Relaxed crystal structures

Ba4TiAs4 (P-43n), relaxed in r2SCAN+rVV10:
{"group": "P-43n", "cell": {"a": 13.456}, "sites": [["Ba", "8e", 0.1485, 0.1485, 0.1485], ["Ba", "24i", 0.0924, 0.3515, 0.8635], ["Ti", "2a", 0, 0, 0], ["Ti", "6c", 0.25, 0.5, 0], ["As", "8e", 0.394, 0.394, 0.394], ["As", "24i", 0.105, 0.3513, 0.612]]}

Ba4ZrAs4 (P-43n), relaxed in r2SCAN+rVV10:
{"group": "P-43n", "cell": {"a": 13.628}, "sites": [["Ba", "8e", 0.1499, 0.1499, 0.1499], ["Ba", "24i", 0.0915, 0.3504, 0.8623], ["Zr", "2a", 0, 0, 0], ["Zr", "6c", 0.25, 0.5, 0], ["As", "8e", 0.3903, 0.3903, 0.3903], ["As", "24i", 0.1083, 0.3548, 0.6162]]}

Ba4TiSb4 (P-43n), relaxed in r2SCAN+rVV10:
{"group": "P-43n", "cell": {"a": 14.25}, "sites": [["Ba", "8e", 0.1456, 0.1456, 0.1456], ["Ba", "24i", 0.0967, 0.3543, 0.8641], ["Ti", "2a", 0, 0, 0], ["Ti", "6c", 0.25, 0.5, 0], ["Sb", "8e", 0.3918, 0.3918, 0.3918], ["Sb", "24i", 0.1073, 0.3539, 0.6136]]}

Ba4HfSb4 (P-43n), relaxed in r2SCAN+rVV10:
{"group": "P-43n", "cell": {"a": 14.387}, "sites": [["Ba", "8e", 0.1463, 0.1463, 0.1463], ["Ba", "24i", 0.0964, 0.3536, 0.8632], ["Hf", "2a", 0, 0, 0], ["Hf", "6c", 0.25, 0.5, 0], ["Sb", "8e", 0.3891, 0.3891, 0.3891], ["Sb", "24i", 0.1099, 0.3566, 0.6164]]}

Ba4TiP4 (P-43n), relaxed in r2SCAN+rVV10:
{"group": "P-43n", "cell": {"a": 13.169}, "sites": [["Ba", "8e", 0.1493, 0.1493, 0.1493], ["Ba", "24i", 0.0911, 0.3508, 0.8634], ["Ti", "2a", 0, 0, 0], ["Ti", "6c", 0.25, 0.5, 0], ["P", "8e", 0.3952, 0.3952, 0.3952], ["P", "24i", 0.1039, 0.3501, 0.6109]]}

Ra4TiAs4 (P-43n), relaxed in r2SCAN+rVV10:
{"group": "P-43n", "cell": {"a": 13.772}, "sites": [["Ra", "8e", 0.1488, 0.1488, 0.1488], ["Ra", "24i", 0.0916, 0.3512, 0.8635], ["Ti", "2a", 0, 0, 0], ["Ti", "6c", 0.25, 0.5, 0], ["As", "8e", 0.396, 0.396, 0.396], ["As", "24i", 0.1032, 0.3494, 0.6099]]}
